Relaxed point defects in Si5Ga2O13 (C2/c)

Each is one defect in a periodic cell, named by the atoms that it adds and removes. Nearby atoms may have rearranged, and its site needn't be the most stable one. Unless it was free, the lattice is the bulk crystal's, which may come from another functional.

One interstitial H atom (Ga16HO104Si40, charge +1), relaxed in HSE06:
161
Lattice="0.1984 -9.2039 -6.5588 -0.1984 -9.2039 6.5588 -10.6242 -2.301 -6.5314" pbc="T T T"
O -7.081 -10.671 -10.807
O -9.827 -10.04 -10.364
H -5.132 -10.362 -9.795
O -8.863 -12.126 -9.459
O -8.844 -7.511 -9.464
Si -7.256 -11.536 -9.22
O -5.532 -10.74 -8.777
Ga -9.319 -13.791 -8.701
Ga -9.301 -9.172 -8.712
O -7.717 -10.059 -8.453
O -7.735 -14.643 -8.445
Si -6.256 -13.823 -7.963
Si -6.3 -9.167 -7.925
O -4.739 -8.463 -7.703
O -7.125 -12.299 -7.55
O -7.173 -7.714 -7.522
Si -3.135 -9.207 -7.155
O -9.933 -17.57 -7.091
O -9.927 -12.972 -7.087
O -9.916 -8.377 -7.087
O -9.924 -3.77 -7.087
O -1.491 -9.816 -6.902
O -3.957 -10.736 -6.751
Si 0.194 -9.203 -6.557
Si -10.619 -6.907 -6.528
O -6.473 -14.578 -6.355
O -6.461 -9.983 -6.369
O -6.473 -5.381 -6.344
O -8.952 -15.479 -6.194
O -8.936 -10.891 -6.193
O -8.94 -6.29 -6.177
Si -7.313 -16.077 -5.942
Si -7.29 -11.491 -5.927
Si -7.298 -6.888 -5.911
O -3.273 -12.99 -5.556
O -3.278 -8.383 -5.563
Ga -9.429 -18.441 -5.438
O -5.721 -16.851 -5.391
Ga -9.405 -13.829 -5.427
O -5.702 -12.246 -5.396
Ga -9.393 -9.239 -5.43
O -5.703 -7.645 -5.391
Ga -9.402 -4.633 -5.426
O -7.875 -17.531 -5.18
O -7.836 -12.945 -5.179
O -7.831 -8.352 -5.165
O -7.837 -3.745 -5.162
Si -4.167 -11.49 -5.124
Si -4.167 -6.882 -5.132
O 0.142 -9.985 -4.917
O -10.671 -7.686 -4.888
Si -6.434 -18.342 -4.714
Si -6.366 -13.775 -4.679
Si -6.361 -9.173 -4.668
Si -6.363 -4.581 -4.679
O -2.698 -10.657 -4.644
O -2.695 -6.057 -4.643
O -4.834 -14.554 -4.416
Ga -1.136 -11.545 -4.376
O -4.829 -9.95 -4.42
Ga -1.134 -6.937 -4.373
O -4.826 -5.345 -4.414
O -7.268 -15.268 -4.257
O -7.253 -10.671 -4.256
O -7.257 -6.073 -4.246
Si -3.24 -13.808 -3.883
Si -3.244 -9.204 -3.882
Si -3.231 -4.615 -3.871
O -10.026 -14.635 -3.808
O -10.016 -10.032 -3.809
O -10.028 -5.432 -3.805
O -1.593 -13.203 -3.626
O -1.597 -8.595 -3.623
O -4.061 -16.899 -3.453
O -4.062 -12.293 -3.462
O -4.059 -7.691 -3.458
O -4.039 -3.096 -3.449
Si 0.095 -13.806 -3.278
Si 0.075 -9.206 -3.279
Si 0.094 -4.601 -3.277
Si -10.712 -11.502 -3.249
O -6.593 -17.611 -3.076
O -6.575 -13.016 -3.071
O -6.571 -8.414 -3.065
O -6.575 -3.808 -3.075
O -9.037 -12.112 -2.906
O -9.04 -7.505 -2.9
Si -7.403 -16.09 -2.66
O -0.605 -15.276 -2.722
O -0.619 -10.675 -2.719
O -0.607 -6.073 -2.719
Si -7.39 -11.504 -2.647
Si -7.394 -6.898 -2.643
O -3.377 -14.634 -2.281
O -3.381 -10.036 -2.273
O -3.365 -5.439 -2.271
Ga -9.499 -13.769 -2.155
Ga -9.499 -9.164 -2.151
O -5.809 -15.362 -2.114
O -5.805 -10.757 -2.108
O -5.799 -6.152 -2.111
O -7.939 -14.649 -1.885
Si -4.273 -11.534 -1.858
O -7.935 -10.05 -1.884
Si -4.266 -6.932 -1.85
Si -4.27 -16.126 -1.85
Si -4.191 -2.369 -1.811
O 0.037 -13.022 -1.638
O 0.043 -8.426 -1.639
O 0.05 -3.824 -1.636
O -2.798 -16.962 -1.364
Si -6.467 -13.825 -1.395
O -2.803 -12.355 -1.361
Si -6.467 -9.218 -1.403
O -2.797 -7.761 -1.35
O -2.754 -3.179 -1.346
Ga -1.232 -16.074 -1.101
O -4.931 -13.062 -1.135
Ga -1.241 -11.469 -1.097
O -4.932 -8.461 -1.131
Ga -1.228 -6.879 -1.101
O -4.91 -3.857 -1.137
Ga -1.202 -2.266 -1.088
O -7.356 -12.324 -0.965
O -7.361 -7.718 -0.971
Si -3.338 -13.818 -0.614
Si -3.343 -9.215 -0.602
Si -3.319 -4.632 -0.584
O -1.694 -14.417 -0.349
O -1.697 -9.817 -0.336
O -1.68 -5.23 -0.332
O -4.161 -15.326 -0.183
O -4.171 -10.722 -0.16
O -4.16 -6.129 -0.172
Si -0.014 -13.801 0.001
Si -0.005 -9.204 0.002
O -6.676 -9.973 0.223
O -9.142 -10.891 0.375
O -0.709 -16.937 0.561
O -0.717 -12.331 0.56
Si -7.499 -11.501 0.627
O -0.705 -7.737 0.56
O -0.699 -3.137 0.564
O -3.463 -12.992 0.996
O -3.508 -8.407 1.02
O -5.896 -12.244 1.176
Si -4.339 -11.532 1.403
Si -4.376 -6.884 1.435
O -0.058 -14.583 1.64
O -0.052 -9.981 1.642
O -2.914 -10.649 1.924
O -2.898 -6.063 1.919
Ga -1.332 -11.536 2.185
O -5.094 -9.968 2.242
Ga -1.317 -6.919 2.174
Si -3.386 -9.175 2.691
O -1.789 -13.196 2.936
O -1.774 -8.584 2.931
O -0.805 -10.669 3.837
O -3.551 -10.039 4.281
O -0.152 -8.422 4.921

One interstitial H atom (Ga16HO104Si40, atomic moments summing to 0.7 μB), relaxed in HSE06:
161
Lattice="0.1984 -9.2039 -6.5588 -0.1984 -9.2039 6.5588 -10.6242 -2.301 -6.5314" pbc="T T T"
O -7.036 -10.679 -10.822
O -9.933 -10.055 -10.394
H -8.165 -9.169 -10.221
O -8.851 -12.101 -9.476
O -8.859 -7.45 -9.435
Si -7.193 -11.507 -9.207
Ga -9.299 -13.762 -8.722
O -5.606 -10.75 -8.681
Ga -9.315 -9.166 -8.734
O -7.737 -14.648 -8.458
O -7.742 -10.065 -8.417
Si -6.262 -13.819 -7.973
Si -6.267 -9.218 -7.961
O -4.732 -8.451 -7.712
O -7.159 -12.327 -7.539
O -7.157 -7.719 -7.542
Si -3.143 -9.199 -7.177
O -9.925 -17.568 -7.097
O -9.928 -12.967 -7.1
O -9.929 -8.365 -7.101
O -9.926 -3.757 -7.097
O -1.495 -9.806 -6.919
O -3.962 -10.713 -6.755
O -6.468 -14.576 -6.364
O -6.471 -9.978 -6.354
O -6.474 -5.376 -6.36
O -8.938 -15.479 -6.201
O -8.944 -10.89 -6.191
O -8.944 -6.282 -6.198
Si -7.284 -16.078 -5.958
Si -7.294 -11.492 -5.934
Si -7.294 -6.89 -5.938
O -3.274 -12.972 -5.575
O -3.281 -8.372 -5.576
Ga -9.407 -18.427 -5.43
O -5.69 -16.836 -5.412
Ga -9.4 -13.828 -5.442
O -5.704 -12.241 -5.404
Ga -9.402 -9.23 -5.446
O -5.706 -7.638 -5.406
Ga -9.405 -4.625 -5.441
O -7.814 -17.537 -5.242
O -7.837 -12.946 -5.176
O -7.841 -8.343 -5.18
O -7.838 -3.742 -5.177
Si -4.169 -11.477 -5.148
Si -4.169 -6.874 -5.146
O -10.664 -16.879 -4.895
O 0.128 -9.989 -4.929
Si -6.343 -18.37 -4.714
Si -6.364 -13.773 -4.685
O -2.702 -10.649 -4.659
Si -6.368 -9.173 -4.691
O -2.694 -6.046 -4.657
Si -6.365 -4.571 -4.691
O -4.826 -14.541 -4.431
Ga -1.143 -11.537 -4.394
O -4.833 -9.942 -4.429
Ga -1.143 -6.946 -4.381
O -4.829 -5.338 -4.431
O -7.256 -15.27 -4.263
O -7.261 -10.67 -4.26
O -7.259 -6.068 -4.262
Si -3.24 -13.794 -3.895
Si -3.255 -9.198 -3.896
Si -3.241 -4.591 -3.898
O -10.033 -14.617 -3.822
O -10.025 -10.025 -3.819
O -10.024 -5.425 -3.818
O -1.591 -13.19 -3.637
O -1.624 -8.602 -3.63
O -4.057 -16.882 -3.475
O -4.059 -12.283 -3.473
O -4.066 -7.678 -3.475
O -4.058 -3.077 -3.475
Si 0.058 -9.215 -3.284
O -6.577 -17.61 -3.089
O -6.571 -13.009 -3.08
O -6.573 -8.413 -3.087
O -6.573 -3.81 -3.081
O -9.041 -12.105 -2.915
O -9.041 -7.505 -2.917
Si -7.39 -16.087 -2.652
O -0.606 -15.266 -2.73
Si -7.393 -11.498 -2.658
O -0.62 -10.679 -2.729
Si -7.39 -6.898 -2.662
O -0.61 -6.056 -2.727
O -3.374 -14.624 -2.294
O -3.381 -10.026 -2.293
O -3.371 -5.419 -2.296
Ga -9.502 -13.761 -2.161
Ga -9.5 -9.16 -2.159
O -5.803 -15.35 -2.124
O -5.804 -10.752 -2.127
O -5.799 -6.146 -2.128
Si -4.266 -16.12 -1.867
O -7.933 -14.635 -1.893
Si -4.267 -11.52 -1.865
O -7.937 -10.045 -1.896
Si -4.265 -6.916 -1.868
Si -4.266 -2.313 -1.867
O 0.047 -13.018 -1.649
O 0.034 -8.422 -1.645
O 0.033 -3.801 -1.647
O -2.796 -16.95 -1.379
Si -6.464 -13.813 -1.405
O -2.794 -12.351 -1.377
Si -6.462 -9.216 -1.417
O -2.794 -7.747 -1.378
O -2.794 -3.144 -1.379
O -4.927 -8.451 -1.153
O -4.927 -3.848 -1.152
Ga -1.234 -16.065 -1.109
O -4.928 -13.052 -1.15
Ga -1.233 -11.47 -1.102
Ga -1.232 -6.861 -1.106
Ga -1.233 -2.258 -1.108
O -7.358 -12.317 -0.978
O -7.349 -7.711 -0.998
Si -3.338 -13.803 -0.617
Si -3.339 -9.201 -0.619
Si -3.338 -4.597 -0.619
O -1.688 -14.407 -0.356
O -1.691 -9.809 -0.357
O -1.69 -5.203 -0.357
O -4.158 -15.315 -0.195
O -4.157 -10.715 -0.193
O -4.155 -6.109 -0.196
Si -0.01 -18.397 -0.007
Si 0.001 -13.799 -0.01
Si -0.007 -9.196 -0.008
Si -0.006 -4.592 -0.012
O -6.661 -9.983 0.192
O -9.143 -10.882 0.38
O -0.721 -16.93 0.539
O -0.704 -12.33 0.549
O -0.708 -7.725 0.55
O -0.707 -3.124 0.549
Si -7.489 -11.493 0.621
O -3.471 -12.974 0.985
O -3.467 -8.369 0.984
O -5.899 -12.244 1.152
Si -4.362 -11.477 1.412
Si -4.357 -6.871 1.411
O -0.056 -9.975 1.629
O -0.052 -5.374 1.628
O -2.89 -10.646 1.903
O -2.89 -6.042 1.903
O -5.02 -9.938 2.126
Ga -1.327 -11.526 2.172
Ga -1.328 -6.926 2.172
Si -3.434 -9.191 2.662
O -1.789 -13.187 2.918
O -1.787 -8.583 2.923
Si -0.112 -13.788 3.274
Si -0.101 -9.193 3.271
Si -0.101 -4.593 3.27
O -0.807 -10.66 3.83
O -3.573 -10.021 4.263
O -0.151 -8.413 4.909

One interstitial H atom (Ga16HO104Si40, charge -1), relaxed in HSE06:
161
Lattice="0.1984 -9.2039 -6.5588 -0.1984 -9.2039 6.5588 -10.6242 -2.301 -6.5314" pbc="T T T"
O -7.011 -10.683 -10.827
O -10.143 -10.171 -10.409
H -8.418 -9.117 -10.332
O -8.864 -12.11 -9.475
Si -7.207 -11.497 -9.214
Ga -9.25 -9.14 -8.932
Ga -9.291 -13.773 -8.719
O -5.605 -10.749 -8.686
O -7.724 -14.65 -8.462
O -7.744 -10.074 -8.399
O -10.561 -15.338 -8.172
Si -6.253 -13.813 -7.985
Si -6.281 -9.214 -7.974
O -4.739 -8.451 -7.721
O -7.152 -12.329 -7.541
O -7.149 -7.705 -7.541
Si -3.145 -9.198 -7.178
O -9.928 -12.979 -7.098
O -9.92 -8.374 -7.147
O -9.923 -3.742 -7.088
O -9.913 -17.597 -7.045
O -1.507 -9.814 -6.921
O -3.97 -10.714 -6.761
Si -10.622 -6.907 -6.563
Si -10.593 -16.124 -6.518
Si 0.184 -9.178 -6.541
O -6.446 -14.56 -6.373
O -6.471 -9.977 -6.352
O -6.467 -5.372 -6.353
O -8.914 -15.47 -6.207
O -8.943 -10.902 -6.19
O -8.942 -6.278 -6.207
Si -7.246 -16.055 -5.985
Si -7.298 -11.491 -5.942
Si -7.296 -6.889 -5.944
O -3.267 -12.974 -5.579
O -3.306 -8.378 -5.579
Ga -9.408 -9.231 -5.481
O -5.644 -16.809 -5.419
Ga -9.391 -13.829 -5.445
O -5.7 -12.24 -5.407
O -5.711 -7.636 -5.41
Ga -9.415 -4.622 -5.435
O -7.729 -17.494 -5.324
Ga -9.323 -18.422 -5.241
O -7.828 -12.944 -5.177
Si -4.169 -11.485 -5.157
O -7.848 -8.341 -5.186
O -7.84 -3.742 -5.177
Si -4.173 -6.875 -5.143
O -10.644 -16.868 -4.88
O 0.087 -10.04 -4.924
O -10.669 -7.682 -4.908
Si -6.344 -18.343 -4.713
Si -6.354 -13.762 -4.677
O -2.721 -10.664 -4.664
Si -6.38 -9.173 -4.697
O -2.693 -6.054 -4.653
Si -6.365 -4.567 -4.693
O -4.812 -14.53 -4.428
Ga -1.16 -11.56 -4.415
O -4.846 -9.949 -4.429
Ga -1.166 -6.999 -4.38
O -4.827 -5.336 -4.432
O -7.234 -15.245 -4.263
O -7.261 -10.67 -4.262
O -7.256 -6.069 -4.263
Si -3.234 -13.797 -3.889
Si -3.291 -9.217 -3.892
Si -3.231 -4.59 -3.902
O -10.048 -14.58 -3.828
O -10.017 -10.018 -3.817
O -10.014 -5.437 -3.812
O -1.587 -13.203 -3.632
O -1.711 -8.65 -3.603
O -4.05 -16.877 -3.475
O -4.058 -12.29 -3.47
O -4.087 -7.681 -3.475
O -4.059 -3.076 -3.477
Si -10.718 -11.484 -3.256
Si -10.71 -6.902 -3.254
Si -0.029 -9.269 -3.244
O -6.594 -17.594 -3.093
O -6.56 -12.993 -3.077
O -6.567 -8.418 -3.098
O -6.572 -3.805 -3.083
O -9.036 -12.101 -2.913
O -9.035 -7.514 -2.908
O -9.063 -16.51 -2.815
Si -7.398 -16.06 -2.653
O -0.598 -15.268 -2.718
Si -7.392 -11.491 -2.656
O -0.656 -10.734 -2.716
Si -7.381 -6.902 -2.667
O -0.586 -6.046 -2.743
O -3.372 -14.626 -2.288
O -3.4 -10.04 -2.285
O -3.363 -5.417 -2.302
Ga -9.503 -13.754 -2.151
O -5.798 -15.34 -2.122
O -5.802 -10.753 -2.127
Ga -9.505 -9.16 -2.12
O -5.783 -6.14 -2.136
Si -4.267 -16.122 -1.868
O -7.915 -14.597 -1.883
Si -4.266 -11.525 -1.858
O -7.933 -10.04 -1.893
Si -4.251 -6.917 -1.87
Si -4.266 -2.312 -1.869
O -10.765 -10.715 -1.617
O 0.002 -8.467 -1.63
O 0.013 -3.774 -1.647
O -2.8 -16.949 -1.38
Si -6.459 -13.798 -1.395
O -2.795 -12.359 -1.372
Si -6.455 -9.218 -1.416
O -2.78 -7.744 -1.374
O -2.791 -3.14 -1.381
O -4.918 -8.451 -1.152
O -4.92 -3.845 -1.158
Ga -1.229 -16.068 -1.091
O -4.925 -13.051 -1.142
Ga -1.227 -11.5 -1.078
Ga -1.179 -6.877 -1.128
Ga -1.228 -2.254 -1.105
O -7.354 -12.303 -0.97
O -7.32 -7.696 -1.026
Si -3.328 -13.81 -0.609
Si -3.329 -9.202 -0.617
Si -3.32 -4.599 -0.628
O -1.68 -5.215 -0.37
O -1.685 -14.41 -0.347
O -1.699 -9.831 -0.344
O -4.159 -15.315 -0.192
O -4.157 -10.718 -0.187
O -4.14 -6.102 -0.2
Si -0.009 -9.203 -0.013
O -6.645 -9.987 0.187
O -9.158 -10.863 0.423
O -0.782 -16.948 0.526
O -0.704 -3.143 0.545
O -0.694 -12.347 0.557
Si -7.494 -11.48 0.635
O -0.699 -7.73 0.554
O -3.469 -12.975 0.988
O -3.45 -8.368 0.986
O -5.893 -12.247 1.152
Si -4.362 -11.472 1.417
Si -4.333 -6.862 1.408
O -0.053 -9.97 1.628
O -2.888 -10.646 1.908
O -2.875 -6.04 1.906
O -5.017 -9.924 2.126
Ga -1.315 -11.515 2.175
Ga -1.307 -6.925 2.175
Si -3.429 -9.187 2.661
O -1.79 -13.178 2.916
O -1.784 -8.577 2.926
Si -0.103 -13.768 3.27
O -0.807 -10.642 3.835
O -3.576 -10.018 4.262
